Relaxed structures: amorphous SiO2/HfO2 with an oxide layer of 50% Ag and 50% Ta

Each slab has the added oxide between SiO2 below and HfO2 above. Learned potentials melted, quenched and relaxed it. DFT then relaxed only its middle, for up to 12 steps.

A slab (Ag4Hf24O108Si24Ta4), relaxed in r2SCAN:
164
Lattice="10.5 0 0 0 10.5 0 0 0 29" pbc="T T F"
O 6.931 1.698 5.08
O 6.355 4.455 5.31
O 7.755 9.486 5.305
O 8.863 3.273 5.429
O 6.727 7.056 5.58
Si 7.271 3.165 5.724
O 9.401 7.14 5.668
Si 6.895 0.259 5.882
O 0.881 2.665 5.918
O 5.298 10.439 5.884
O 4.234 6.1 5.995
Si 8.002 7.991 5.966
Si 5.842 5.8 6.125
O 1.516 6.285 6.133
O 3.029 1.208 6.502
O 3.01 3.944 6.525
Si 10.006 3.238 6.567
Si 2.876 5.554 6.718
Si 10.464 6.344 6.674
Si 2.219 2.569 6.836
O 10.113 4.796 7.013
Si 4.367 0.51 7.088
O 7.133 3.147 7.337
O 7.339 0.576 7.441
O 8.03 8.326 7.551
O 6.109 5.636 7.713
O 9.803 2.257 7.885
O 5.075 1.674 7.99
O 4.183 9.731 8.05
O 10.271 7.116 8.098
Si 6.678 1.872 8.208
O 2.779 5.827 8.318
O 1.797 2.549 8.416
Si 8.895 7.682 8.756
Si 0.39 2.013 9.097
Si 6.388 6.258 9.182
O 5.533 7.628 9.159
Si 4.47 8.827 9.329
O 7.97 6.54 9.425
O 0.339 0.426 9.477
O 2.994 8.229 9.623
O 7.125 2.034 9.716
Si 2.635 6.653 9.688
O 9.267 8.78 9.842
O 4.165 3.423 10.261
O 1.148 6.488 10.276
O 5.125 9.794 10.44
O 0.101 2.731 10.537
O 6.08 5.311 10.498
Si 9.93 10.068 10.532
O 3.709 6.083 10.718
Si 4.58 4.739 10.978
O 8.712 0.462 11.096
Ag 3.589 1.517 11.063
Si 7.578 1.595 11.196
O 9.846 4.99 11.496
Si 0.708 5.871 11.685
O 0.316 9.566 11.769
O 8.28 2.899 11.878
Si 9.854 3.376 11.851
O 6.274 1.028 11.973
Si 5.574 10.037 11.981
O 1.825 4.772 12.126
Ag 7.682 5.595 12.415
O 4.414 4.616 12.635
O 6.638 8.98 12.58
O 0.477 7.065 12.731
O 4.119 10.038 12.738
Si 2.94 4.06 13.065
Si 0.283 8.652 13.119
O 3.071 2.425 13.292
O 10.481 3.172 13.332
O 9.306 8.795 13.833
O 1.67 9.064 13.868
O 9.218 5.362 14.179
Ta 7.406 9.229 14.423
O 7.547 0.491 14.506
Ta 3.537 9.397 14.499
O 2.335 4.295 14.556
O 5.356 9.082 14.806
Ta 0.093 4.433 14.948
Ta 2.752 2.379 15.274
O 3.211 0.501 15.381
O 1.062 5.928 15.801
Ag 8.836 6.78 15.8
O 3.133 7.907 15.758
O 1.041 2.574 15.972
Ag 8.414 1.335 16.164
O 7.542 8.585 16.218
O 3.959 3.142 16.391
O 9.624 3.925 16.435
Si 1.766 7.251 16.373
O 0.566 8.312 16.525
Hf 0.334 3.06 18.039
O 2.337 7.042 17.956
O 8.97 1.935 18.11
O 5.544 9.804 18.079
O 9.135 9.782 18.146
O 2.255 1.992 18.209
O 5.808 4.496 18.16
O 9.011 7.233 18.188
O 5.6 7.306 18.188
O 5.756 2.03 18.303
Hf 7.292 8.616 18.287
O 2.119 9.611 18.295
Hf 4.087 3.195 18.439
Hf 0.211 8.616 18.461
Hf 3.928 8.631 18.492
O 1.494 4.539 18.617
Hf 7.452 3.37 18.719
O 9.355 4.304 18.918
Hf 5.622 5.933 19.642
Hf 2.119 0.64 19.7
Hf 5.634 0.613 19.722
Hf 9.13 0.635 19.72
O 3.878 4.784 19.747
Hf 2.22 5.962 19.7
Hf 8.973 6.034 19.769
O 7.358 10.024 19.865
O 0.333 2.053 20.019
O 0.342 10.004 20.019
O 3.907 10.006 19.994
O 7.294 4.828 20.118
O 0.389 7.085 20.06
O 3.835 7.33 20.127
O 7.331 7.345 20.13
O 3.918 2.035 20.171
O 7.431 2.06 20.235
O 2.119 0.903 21.838
O 5.622 0.904 21.837
O 9.117 0.897 21.835
O 9.123 6.147 21.834
O 2.113 6.152 21.836
O 5.62 6.154 21.833
O 2.12 3.428 22.026
O 5.619 3.43 22.024
O 9.119 3.423 22.03
O 2.119 8.678 22.027
O 5.619 8.68 22.025
O 9.121 8.675 22.027
Hf 0.369 2.31 22.319
Hf 3.869 2.313 22.319
Hf 7.368 2.31 22.32
Hf 0.369 7.558 22.32
Hf 3.868 7.564 22.316
Hf 7.368 7.562 22.314
Hf 2.119 4.896 23.418
Hf 5.619 4.897 23.415
Hf 9.119 4.895 23.418
Hf 2.119 10.145 23.419
Hf 5.62 10.146 23.418
Hf 9.119 10.144 23.418
O 0.367 0.935 23.79
O 3.869 0.938 23.789
O 7.37 0.937 23.794
O 0.37 3.745 23.845
O 3.87 3.747 23.844
O 7.366 3.748 23.845
O 0.366 6.186 23.795
O 3.867 6.188 23.786
O 7.368 6.189 23.786
O 0.37 8.994 23.846
O 3.87 8.996 23.846
O 7.368 8.996 23.841

A slab (Ag4Hf24O108Si24Ta4), relaxed in r2SCAN:
164
Lattice="10.5 0 0 0 10.5 0 0 0 29" pbc="T T F"
O 0.493 5.216 5.087
O 2.573 7.153 5.275
O 10.473 7.84 5.53
O 10.097 2.412 5.69
Si 1.056 6.641 5.712
O 5.292 7.533 5.794
O 3.752 9.564 5.827
O 7.954 8.522 5.94
Si 0.107 3.94 6.079
Si 3.743 7.962 6.127
O 7.368 5.939 6.155
O 5.491 1.182 6.293
Si 6.806 7.455 6.41
O 10.063 10.273 6.417
Si 9.496 8.738 6.482
O 2.925 1.389 6.566
Si 4.159 0.345 6.719
O 8.011 1.134 6.827
Si 9.605 1.288 6.799
O 1.523 3.655 6.783
O 6.892 3.44 6.947
O 9.396 4.462 7.017
Si 6.64 1.864 7.224
Si 7.82 4.749 7.18
O 1.114 6.364 7.304
Si 2.595 2.684 7.456
O 3.295 7.754 7.691
O 3.906 3.559 7.776
O 6.683 7.696 8.022
O 9.544 8.254 8.043
O 5.128 5.672 8.244
O 10.08 1.79 8.293
O 4.412 10.347 8.255
Si 2.109 6.927 8.436
O 7.615 5.301 8.698
O 6.284 1.548 8.79
O 2.072 2.208 8.893
Si 4.027 4.717 8.896
Si 6.416 6.373 8.906
O 2.722 5.617 9.177
Si 5.287 0.45 9.51
O 1.199 7.642 9.536
Si 10.16 8.134 9.5
Si 0.613 2.089 9.587
O 10.236 9.603 10.05
O 6.476 9.98 10.167
O 4.532 4.059 10.274
O 6.063 6.774 10.414
O 9.123 7.241 10.387
O 4.286 0.844 10.668
O 0.488 3.4 10.661
Si 10.283 0.439 10.901
O 8.716 0.901 10.999
Ag 8.652 4.439 10.963
Si 7.457 10.436 11.37
Si 4.265 4.101 11.87
Si 8.677 7.614 11.924
Si 5.928 6.709 12.04
O 8.057 9.095 12.046
O 2.67 4.126 12.129
Si 1.093 3.731 12.217
Ag 4.332 9.834 12.191
O 0.447 0.049 12.309
O 6.643 0.833 12.442
O 5.046 5.409 12.441
O 7.552 6.534 12.438
O 4.973 2.851 12.606
O 7.643 3.424 12.662
O 10.025 7.493 12.766
O 5.351 7.983 12.789
O 0.21 4.915 12.87
Si 6.465 2.347 12.968
O 0.961 2.423 13.172
Si 1.018 0.85 13.593
O 2.546 0.36 13.859
Ta 0.004 6.405 14.27
O 6.638 2.277 14.6
Ag 7.732 4.031 14.744
O 0.083 0.481 14.86
O 1.702 6.161 14.913
Ag 6.157 7.852 14.89
O 5.48 10.042 14.946
O 9.18 5.483 15.311
O 10.177 7.987 15.317
Hf 3.544 10.332 15.48
O 3.206 8.412 15.873
Hf 6.49 0.848 16.115
O 4.516 1.683 16.229
Hf 10.172 9.725 16.32
O 8.111 9.776 16.534
O 7.278 4.566 16.642
Hf 2.332 6.887 16.711
O 7.205 7.061 16.749
O 2.224 0.472 16.828
O 3.793 5.376 16.867
O 7.648 1.967 17.243
Ta 8.835 5.866 17.329
O 0.324 6.222 17.43
Hf 3.661 3.062 17.465
O 1.03 8.707 17.575
Hf 5.672 5.72 17.68
O 5.839 10.358 17.792
O 10.353 0.499 18.016
O 1.822 3.575 18.038
O 9.399 4.119 18.024
O 5.172 7.767 17.954
Hf 7.157 8.752 18.07
O 5.371 3.704 18.169
O 8.962 7.528 18.495
Hf 7.399 3.233 18.64
Hf 1.915 0.207 18.729
O 7.465 5.392 18.793
O 3.54 1.589 18.892
O 2.597 7.124 18.877
Hf 0.42 7.481 19.18
Hf 0.366 3.745 19.306
O 8.214 9.922 19.387
O 3.416 9.554 19.521
Hf 5.063 0.46 19.556
Ta 4.28 7.668 19.649
Ta 9.56 0.587 19.733
O 5.076 5.955 19.663
O 8.933 2.342 19.768
O 0.94 1.803 19.971
O 6.269 2 19.973
O 0.697 5.605 20.028
O 5.898 8.998 20.015
O 0.622 9.408 20.015
O 4.805 0.416 21.665
O 10.056 0.413 21.661
O 4.805 3.92 21.667
O 10.057 3.914 21.657
O 4.804 7.416 21.668
O 10.054 7.413 21.658
O 2.085 0.412 21.864
O 7.335 0.412 21.851
O 2.086 3.911 21.861
O 7.335 3.912 21.852
O 2.085 7.414 21.863
O 7.332 7.41 21.859
Hf 0.972 2.162 22.146
Hf 6.22 2.162 22.142
Hf 0.973 5.662 22.143
Hf 0.971 9.162 22.146
Hf 6.22 9.162 22.145
Hf 6.218 5.66 22.15
Hf 8.806 0.41 23.243
Hf 8.808 3.91 23.242
Hf 8.809 7.409 23.244
Hf 3.559 0.412 23.253
Hf 3.558 3.912 23.253
Hf 3.558 7.412 23.254
O 4.855 2.166 23.619
O 10.103 2.165 23.617
O 4.855 5.663 23.629
O 10.104 5.66 23.614
O 4.857 9.165 23.623
O 10.104 9.158 23.617
O 2.413 2.163 23.678
O 7.662 2.16 23.666
O 2.412 5.663 23.674
O 7.663 5.658 23.672
O 2.414 9.163 23.677
O 7.663 9.163 23.667

A slab (Ag4Hf24O108Si24Ta4), relaxed in r2SCAN:
164
Lattice="10.5 0 0 0 10.5 0 0 0 29" pbc="T T F"
O 1.396 0.926 5.234
O 4.021 1.155 5.276
O 2.792 8.955 5.281
O 6.609 2.054 5.429
O 0.823 3.657 5.539
Si 2.76 0.124 5.694
O 9.337 1.757 5.681
O 4.261 6.503 5.731
O 4.731 3.863 5.804
Si 0.438 2.083 5.924
Si 5.057 2.26 5.962
O 1.676 6.366 6.128
Si 2.963 7.455 6.112
O 9.622 5.495 6.34
Si 7.914 2.068 6.434
Si 0.707 5.04 6.478
Si 5.08 5.308 6.529
O 6.716 5.609 6.542
O 8.079 3.522 7.138
Si 8.201 5.135 7.111
O 2.84 0.066 7.313
O 0.707 1.94 7.506
O 7.493 1.018 7.625
O 5.08 1.998 7.575
O 3.342 8.028 7.589
O 5.368 9.921 7.888
O 1.086 4.467 7.99
O 4.499 5.243 8.058
Si 3.788 9.513 8.082
Si 6.01 0.874 8.304
O 8.447 5.785 8.568
Si 0.792 3.009 8.709
O 9.9 2.888 9.501
Si 4.885 5.059 9.615
O 1.963 2.514 9.709
O 3.447 9.522 9.675
O 5.948 1.1 9.864
O 6.333 4.335 9.856
Si 8.806 6.664 9.9
O 8.752 0.551 10.129
O 10.403 6.602 10.098
O 8.32 8.246 10.076
O 3.826 4.114 10.391
O 4.792 6.48 10.393
Si 9.33 1.973 10.696
Si 2.44 3.442 10.949
Si 8.407 9.657 10.945
O 8.176 5.756 11.086
O 2.235 6.764 11.095
O 1.17 4.446 11.161
Si 7.312 4.373 11.171
Si 0.833 6.03 11.294
Si 3.311 9.586 11.284
Si 5.843 0.745 11.436
O 8.273 3.042 11.355
Si 3.761 6.718 11.663
O 1.787 10.003 11.674
O 6.977 10.047 11.657
O 4.372 0.18 11.83
O 10.421 1.503 11.834
O 9.66 9.494 11.982
O 3.894 8.283 12.082
O 5.866 2.122 12.227
O 2.942 2.813 12.322
Si 0.404 0 12.363
O 6.476 4.613 12.513
O 0.054 6.276 12.697
O 3.977 5.58 12.762
Hf 4.704 3.638 12.906
Ag 7.476 6.282 13.689
Ag 8.956 3.237 13.883
O 0.585 0.036 13.96
Si 0.176 6.574 14.292
Ag 5.114 10.301 14.302
O 7.147 0.771 14.516
O 1.398 7.613 14.506
O 4.69 2.905 14.737
O 9.331 7.217 14.947
O 0.41 5.113 15.044
O 2.779 0.622 15.304
O 7.614 4.276 15.34
O 3.013 5.688 15.477
O 9.758 1.625 15.588
O 4.367 8.593 15.645
Ta 0.883 0.453 15.814
O 1.703 2.758 15.844
Ta 8.147 0.551 15.979
Ta 3.605 2.182 16.029
O 6.743 6.793 16.026
Hf 2.654 7.638 16.003
O 9.725 9.762 16.306
Ta 1.76 4.678 16.381
Si 7.283 5.299 16.48
O 7.288 9.33 16.476
Hf 8.78 7.911 16.812
O 1.625 9.336 16.828
Ag 9.426 3.474 16.994
O 3.565 3.861 17.141
Hf 5.629 8.275 17.133
O 1.434 6.447 17.248
O 8.672 5.818 17.328
O 4.491 1.244 17.366
O 7.525 1.472 17.475
O 0.891 1.077 17.792
O 6.495 4.77 17.807
O 4.285 6.789 17.801
O 0.933 4.185 18.266
O 10.105 7.919 18.419
O 7.259 7.723 18.467
O 4.592 9.186 18.697
Hf 0.791 9.619 18.797
Hf 4.376 4.233 18.963
Hf 7.625 5.991 19.215
Hf 0.777 6.243 19.158
Hf 4.282 0.943 19.326
Hf 7.497 1.847 19.417
Hf 0.812 2.299 19.381
O 2.991 2.703 19.429
O 9.335 2.737 19.405
O 5.688 2.77 19.419
O 1.981 8.012 19.445
Hf 3.867 7.53 19.578
O 2.408 0.141 19.821
O 9.841 0.09 19.787
O 2.775 5.54 19.786
O 6.168 0.321 19.889
O 5.748 5.589 19.935
O 9.513 5.553 19.877
O 0.773 1.456 21.474
O 4.282 1.456 21.476
O 7.772 1.457 21.477
O 0.777 6.707 21.473
O 4.28 6.705 21.475
O 7.774 6.707 21.475
O 0.777 4.176 21.663
O 4.279 4.175 21.665
O 7.781 4.177 21.667
O 0.773 9.428 21.677
O 4.276 9.427 21.674
O 7.771 9.426 21.675
Hf 2.524 0.038 21.958
Hf 6.024 0.043 21.963
Hf 9.521 0.039 21.96
Hf 2.528 5.29 21.951
Hf 6.029 5.293 21.951
Hf 9.528 5.291 21.953
Hf 0.775 2.704 23.057
Hf 4.277 2.704 23.058
Hf 7.777 2.705 23.06
Hf 0.773 7.95 23.063
Hf 4.275 7.951 23.063
Hf 7.771 7.951 23.064
O 2.525 1.404 23.43
O 6.025 1.408 23.439
O 9.522 1.405 23.433
O 2.524 6.651 23.429
O 6.026 6.653 23.433
O 9.525 6.653 23.431
O 2.526 3.846 23.476
O 9.529 3.849 23.482
O 6.027 3.851 23.478
O 2.524 9.094 23.486
O 6.022 9.098 23.492
O 9.521 9.095 23.487

A slab (Ag4Hf24O108Si24Ta4), relaxed in r2SCAN:
164
Lattice="10.5 0 0 0 10.5 0 0 0 29" pbc="T T F"
O 1.267 0.123 5.202
O 0.49 7.967 5.306
O 6.557 0.323 5.396
O 2.345 2.781 5.374
O 9.202 10.196 5.443
O 3.813 0.568 5.514
O 9.549 5.747 5.694
Si 2.338 1.19 5.831
O 5.148 8.707 5.803
Si 0.176 9.542 5.774
O 1.743 5.409 5.859
O 7.135 4.186 6.02
O 4.388 4.452 6.087
Si 0.481 6.482 6.092
O 7.004 6.656 6.115
Si 5.132 10.328 6.059
Si 2.765 4.144 6.229
Si 7.849 10.387 6.327
Si 8.097 5.47 6.395
Si 6.256 7.944 6.734
Si 5.749 4.013 6.91
O 7.51 8.94 6.998
O 1.971 1.234 7.415
O 0.181 9.492 7.388
O 5.652 2.505 7.464
O 7.8 0.941 7.589
O 5.297 0.058 7.685
O 0.517 6.892 7.666
O 2.685 3.723 7.799
O 8.501 5.274 7.971
O 5.387 7.601 8.065
Si 6.307 1.23 8.236
O 5.978 4.854 8.301
Si 2.272 2.344 8.544
Si 0.326 8.301 8.456
Si 7.28 5.271 9.092
O 1.891 8.229 9.054
O 3.475 1.831 9.555
O 1.114 2.872 9.587
O 1.596 5.501 9.746
Si 5.402 7.419 9.667
O 6.684 1.3 9.78
O 9.905 8.255 9.794
O 6.808 6.586 9.91
Si 2.307 6.956 10.026
O 3.923 6.796 10.074
O 7.481 4.112 10.158
Si 0.929 4.223 10.51
O 5.583 8.758 10.507
O 9.862 4.297 10.878
Si 3.997 1.59 11.097
Si 0.004 8.178 11.335
O 4.359 0.07 11.445
Si 6.706 1.652 11.36
O 1.511 7.446 11.378
O 5.319 2.466 11.517
Si 8.384 4.132 11.48
Ag 2.383 9.855 11.64
O 7.978 2.563 11.976
O 1.561 4.224 11.997
Si 5.876 9.302 12.027
O 0.247 9.636 12.03
O 2.83 2.036 12.131
O 6.792 0.22 12.151
O 7.098 8.181 12.4
O 8.062 5.34 12.484
O 9.711 7.457 12.533
O 5.679 6.062 12.732
Si 2.483 3.372 12.989
Si 7.188 6.672 13.008
O 3.832 4.205 13.217
Ag 9.002 0.946 13.332
O 4.856 8.95 13.32
Si 4.626 5.47 13.786
Hf 0.045 8.618 14.007
O 3.58 6.664 14.127
O 1.743 2.809 14.313
O 2.015 9.014 14.274
Ag 2.676 0.767 14.396
O 7.476 6.856 14.603
Ta 3.769 8.456 14.795
O 9.587 10.011 14.885
O 5.52 5.016 15.104
O 4.993 2.304 15.25
O 10.32 7.282 15.449
O 4.338 10.143 15.706
O 3.028 4.413 15.912
O 7.376 0.468 15.958
O 10.329 1.884 15.996
O 4.878 7.612 16.213
Ta 5.668 0.874 16.431
Hf 1.456 3.057 16.372
O 0.388 4.75 16.352
Hf 6.722 6.683 16.409
Ag 8.613 3.469 16.518
Ta 4.671 3.797 16.451
O 2.352 7.685 16.593
Hf 9.35 0.37 16.734
Ta 0.764 6.522 16.833
O 3.268 2.387 17.315
O 6.111 2.645 17.41
O 7.872 5.38 17.453
O 5.139 5.416 17.597
O 7.187 8.238 17.553
O 0.076 9.668 17.762
Hf 3.828 6.94 17.866
O 2.25 5.628 18.042
O 5.661 0.229 18.228
O 8.627 1.683 18.278
O 0.916 2.388 18.406
O 10.241 6.594 18.446
O 4.736 8.079 19.148
Hf 2.864 2.154 19.307
Hf 8.358 5.514 19.329
Hf 6.491 8.937 19.322
Hf 6.509 1.984 19.391
O 4.698 2.595 19.591
Hf 0.908 9.46 19.592
Hf 9.896 2.199 19.719
O 10.012 4.364 19.723
Hf 1.165 5.547 19.705
O 2.397 0.255 19.933
O 7.582 3.704 19.988
O 7.656 7.292 20.037
O 1.861 7.49 19.98
O 7.28 0.236 20.124
O 2.288 3.904 20.128
O 10.156 0.318 20.191
O 0.953 2.092 21.716
O 6.199 2.098 21.721
O 0.945 5.596 21.72
O 6.197 5.592 21.706
O 0.946 9.086 21.722
O 6.199 9.087 21.715
O 3.477 2.09 21.915
O 8.726 2.094 21.909
O 3.471 5.591 21.908
O 8.724 5.594 21.919
O 3.474 9.09 21.909
O 8.725 9.095 21.922
Hf 2.362 0.34 22.201
Hf 7.613 0.344 22.205
Hf 2.361 3.841 22.199
Hf 7.61 3.844 22.2
Hf 2.356 7.341 22.203
Hf 7.612 7.343 22.2
Hf 4.945 2.091 23.304
Hf 10.197 2.094 23.298
Hf 4.947 5.591 23.291
Hf 10.195 5.593 23.307
Hf 4.945 9.088 23.297
Hf 10.197 9.092 23.309
O 0.99 0.343 23.672
O 3.799 0.339 23.728
O 6.239 0.341 23.672
O 9.05 0.35 23.733
O 0.99 3.844 23.671
O 3.799 3.842 23.725
O 6.239 3.848 23.672
O 9.048 3.841 23.728
O 0.989 7.343 23.681
O 3.798 7.341 23.724
O 6.238 7.338 23.668
O 9.047 7.344 23.734

A slab (Ag4Hf24O108Si24Ta4), relaxed in r2SCAN:
164
Lattice="10.5 0 0 0 10.5 0 0 0 29" pbc="T T F"
O 7.506 3.908 5.043
O 5.923 6.235 5.233
O 10.264 2.8 5.321
Si 8.931 3.667 5.829
Si 6.281 4.722 5.804
O 4.933 3.802 5.876
O 3.517 6.931 5.862
O 5.306 8.948 5.875
O 1.143 0.468 5.951
O 2.437 2.69 5.957
O 9.44 5.187 6.139
Si 5.055 7.336 6.099
O 4.754 1.205 6.169
Si 0.943 2.064 6.236
O 1.452 8.335 6.357
Si 3.985 2.627 6.506
O 1.377 5.684 6.682
Si 4.836 10.209 6.833
Si 2.263 7.018 6.865
Si 1.723 9.815 6.936
O 8.547 2.899 7.212
O 6.855 5.044 7.294
O 3.308 9.922 7.261
Si 10.419 5.594 7.36
O 5.298 7.05 7.686
O 0.447 2.175 7.806
O 3.798 2.827 8.11
O 10.167 6.987 8.137
O 5.816 10.239 8.139
Si 6.586 6.3 8.278
O 7.691 7.498 8.343
Si 9.658 3 8.391
O 2.628 7.058 8.445
O 1.031 9.946 8.357
O 10.247 4.505 8.543
Si 9.045 7.338 9.257
Si 6.221 0.161 9.618
Si 3.575 3.13 9.653
O 9.265 2.363 9.811
O 6.299 5.827 9.786
Si 0.538 9.585 9.818
O 6.679 1.694 9.904
O 9.733 8.636 9.906
Si 2.839 7.675 9.977
O 5.032 3.63 10.077
O 2.591 4.333 10.065
O 7.425 9.714 10.177
O 8.725 6.198 10.432
O 4.287 8.204 10.411
O 4.897 0.001 10.477
O 1.827 8.884 10.47
O 3.082 1.875 10.56
O 0.245 0.377 10.706
Si 6.079 2.796 10.937
Si 7.322 5.487 10.982
Si 9.706 1.53 11.138
O 2.24 6.615 11.055
O 7.27 3.872 11.298
Si 2.708 5.15 11.473
Si 4.714 9.354 11.68
Si 7.723 9.825 11.797
O 8.49 0.794 11.951
Si 3.64 1.494 12.05
O 0.028 2.516 12.101
O 4.233 5.231 12.085
O 5.167 2.165 12.178
O 6.949 6.171 12.409
O 6.228 9.694 12.405
O 3.59 10.407 12.442
O 1.647 4.559 12.549
O 8.611 8.665 12.501
O 4.429 8.1 12.783
Ag 1.693 8.948 12.956
O 2.533 2.173 13.096
Si 1.174 3.109 13.079
Ta 4.916 6.447 13.435
Hf 8.293 7.179 13.8
O 3.192 6.433 14.18
O 6.4 7.458 14.422
O 0.42 3.198 14.533
O 10.206 6.73 14.555
Ag 0.563 1.041 15.024
O 8.14 5.327 15.034
O 5.284 5.182 15.1
O 1.051 9.461 15.133
O 8.487 8.385 15.486
O 3.547 0.537 15.62
O 6.043 2.461 15.672
Hf 10.045 4.648 15.948
Ta 6.881 4.189 15.96
Hf 3.334 5.778 16.023
Ta 10.453 7.961 16.062
O 1.536 4.867 16.215
O 4.489 7.901 16.191
Hf 2.939 9.167 16.22
O 8.555 3.204 16.298
Hf 6.534 8.33 16.305
O 1.826 7.449 16.374
Ta 4.41 1.967 16.459
O 3.529 3.599 16.577
Ag 8.887 1.045 17.046
O 9.928 6.451 17.192
O 10.086 9.377 17.422
O 6.504 9.984 17.386
O 6.526 4.778 17.631
O 10.412 4.085 17.986
O 3.226 5.779 18.044
O 6.844 7.461 17.991
Hf 1.944 4.035 18.138
O 2.975 9.56 18.083
O 4.58 1.562 18.194
O 2.053 2.159 18.673
Hf 10.07 5.938 19.312
Hf 6.498 9.261 19.27
Hf 3.106 0.589 19.391
Hf 6.482 5.933 19.398
O 1.146 7.54 19.441
Hf 10.193 9.079 19.397
O 8.946 7.548 19.518
Ag 10.133 2.205 19.576
Hf 3.182 6.902 19.64
O 5.07 7.657 19.658
O 1.463 5.002 19.881
O 8.317 5.016 19.887
O 8.334 10.035 19.864
O 4.808 5.1 19.963
O 4.915 10.239 19.971
O 1.299 10.264 19.992
O 3.122 1.011 21.576
O 6.623 1.015 21.576
O 10.123 1.01 21.577
O 3.121 6.258 21.559
O 6.619 6.262 21.559
O 10.125 6.259 21.563
O 3.122 3.729 21.76
O 6.624 3.733 21.762
O 10.126 3.729 21.758
O 3.121 8.984 21.767
O 6.623 8.987 21.77
O 10.121 8.983 21.767
Hf 1.374 4.846 22.041
Hf 4.872 4.845 22.041
Hf 8.376 4.845 22.039
Hf 1.372 10.098 22.058
Hf 4.872 10.097 22.058
Hf 8.373 10.099 22.06
Hf 3.121 7.504 23.149
Hf 6.622 7.505 23.149
Hf 10.122 7.507 23.15
Hf 3.123 2.261 23.158
Hf 6.624 2.263 23.157
Hf 10.125 2.263 23.157
O 1.376 0.964 23.534
O 4.873 0.963 23.533
O 8.373 0.966 23.535
O 1.375 6.209 23.518
O 4.871 6.208 23.517
O 8.37 6.21 23.512
O 1.372 3.408 23.576
O 4.872 3.406 23.574
O 8.376 3.408 23.572
O 4.87 8.649 23.578
O 1.37 8.651 23.58
O 8.373 8.651 23.582

A slab (Ag4Hf24O108Si24Ta4), relaxed in r2SCAN:
164
Lattice="10.5 0 0 0 10.5 0 0 0 29" pbc="T T F"
O 0.204 5.249 5.146
O 2.096 7.242 5.279
O 9.776 2.42 5.401
O 7.091 1.838 5.546
O 10 7.893 5.502
O 7.37 8.236 5.484
O 4.869 7.239 5.615
O 8.949 10.359 5.61
Si 0.604 6.722 5.766
Si 8.625 1.405 6.032
Si 10.411 3.842 5.983
Si 3.409 7.758 6.124
Si 8.78 8.806 6.083
O 3.461 9.398 6.148
O 4.255 3.054 6.151
Si 6.324 7.329 6.337
Si 5.748 2.313 6.434
O 7.015 5.874 6.526
O 1.421 3.504 6.566
O 9.135 4.276 6.896
O 5.224 0.851 6.955
O 2.651 1.291 7.142
Si 2.862 2.906 7.072
Si 3.783 0.12 7.179
O 6.499 3.457 7.306
Si 7.624 4.631 7.35
O 0.657 6.54 7.384
O 3.221 7.095 7.602
O 8.755 1.414 7.676
O 8.639 8.682 7.731
O 6.136 8.044 7.8
Ag 0.396 1.144 8.367
Si 1.826 6.92 8.425
O 3.176 3.6 8.531
O 3.758 9.966 8.64
Si 7.291 8.768 8.691
O 7.843 4.937 8.914
O 7.026 10.352 8.938
O 1.585 8.479 8.999
Si 8.208 0.893 9.309
O 1.974 5.74 9.516
Si 2.533 9.653 9.708
O 7.771 2.332 9.804
Si 3.028 4.534 9.853
O 1.895 0.732 9.954
O 7.412 7.919 10.006
Si 7.867 3.92 10.186
O 4.38 5.278 10.341
O 9.107 0.096 10.448
O 2.515 3.381 10.85
O 9.267 4.21 10.887
O 6.571 4.113 11.096
O 2.86 9.149 11.146
Si 1.872 1.923 11.178
O 0.311 2.189 11.424
Si 5.512 5.239 11.533
Si 6.73 8.098 11.482
O 5.346 8.88 11.534
O 6.383 6.557 11.888
Si 9.242 9.785 11.986
Si 10.011 3.463 12.129
O 7.867 8.956 12.225
O 0.018 8.898 12.332
O 2.707 1.387 12.431
O 4.732 4.757 12.845
Ta 3.843 8.924 12.818
O 0.468 4.476 12.851
O 8.821 2.835 13.039
Ag 2.016 5.912 13.046
O 9.433 0.33 13.267
O 3.68 7.236 13.331
O 6.997 0.918 13.725
O 2.193 9.8 13.781
Si 8.48 1.512 13.926
Si 2.366 0.914 13.973
O 4.919 9.832 14.047
Ta 0.142 8.973 14.491
O 5.937 2.897 14.616
Ta 4.947 4.383 14.688
O 1.304 1.766 14.782
O 9.048 8.236 14.761
O 3.641 1.217 14.934
Ag 0.368 4.294 14.994
O 1.182 7.446 14.962
Ta 5.605 0.859 15.075
O 3.337 3.847 15.3
O 8.765 1.774 15.473
Ag 7.584 6.979 15.558
O 5.871 5.606 15.839
O 0.379 9.89 16.092
O 6.415 10.194 16.247
O 3.155 6.351 16.318
Si 1.631 6.866 16.432
Hf 2.521 2.34 16.529
O 5.043 1.962 16.752
O 0.645 5.648 16.835
O 0.571 2.991 16.911
Hf 9.301 2.135 17.347
Hf 4.765 6.336 17.397
O 1.568 7.944 17.604
O 2.529 0.737 17.843
O 7.632 3.388 17.843
O 4.978 8.161 17.822
O 2.707 3.77 18.018
O 7.792 7.723 17.964
Hf 6.521 9.309 18.062
O 7.831 0.66 18.199
Hf 1.035 9.736 18.187
Hf 6.125 1.933 18.412
O 10.284 0.836 18.521
Hf 0.778 4.565 18.531
O 5.226 0.132 18.921
O 4.835 5.258 18.978
O 9.891 3.216 19.137
O 9.659 5.738 19.213
O 9.919 9.069 19.444
O 4.681 2.454 19.624
Hf 3.386 0.725 19.749
Hf 8.233 4.162 19.66
Hf 8.664 7.406 19.684
Hf 8.922 0.271 19.918
Hf 3.531 4.088 19.878
O 2.087 9.676 19.949
O 1.911 5.402 19.969
O 7.292 5.886 20.137
O 7.434 9.316 20.07
O 2.202 2.333 20.184
O 7.424 2.285 20.169
O 0.203 0.569 21.715
O 5.451 0.568 21.716
O 0.202 4.067 21.712
O 5.451 4.069 21.718
O 0.201 7.574 21.714
O 5.452 7.567 21.714
O 2.73 0.573 21.909
O 7.98 0.566 21.915
O 2.73 4.071 21.911
O 7.978 4.065 21.911
O 2.729 7.574 21.907
O 7.979 7.569 21.913
Hf 1.616 2.321 22.198
Hf 6.864 2.315 22.201
Hf 1.616 5.823 22.195
Hf 6.865 5.817 22.2
Hf 1.613 9.323 22.196
Hf 6.865 9.318 22.201
Hf 4.199 0.569 23.301
Hf 9.453 0.567 23.303
Hf 4.202 4.07 23.302
Hf 9.452 4.067 23.298
Hf 4.199 7.571 23.298
Hf 9.452 7.57 23.301
O 0.247 2.321 23.671
O 3.054 2.322 23.727
O 5.496 2.318 23.675
O 8.305 2.318 23.728
O 0.248 5.822 23.668
O 3.055 5.823 23.722
O 5.498 5.822 23.674
O 8.307 5.817 23.723
O 0.243 9.323 23.67
O 3.049 9.322 23.726
O 5.49 9.318 23.668
O 8.301 9.319 23.733
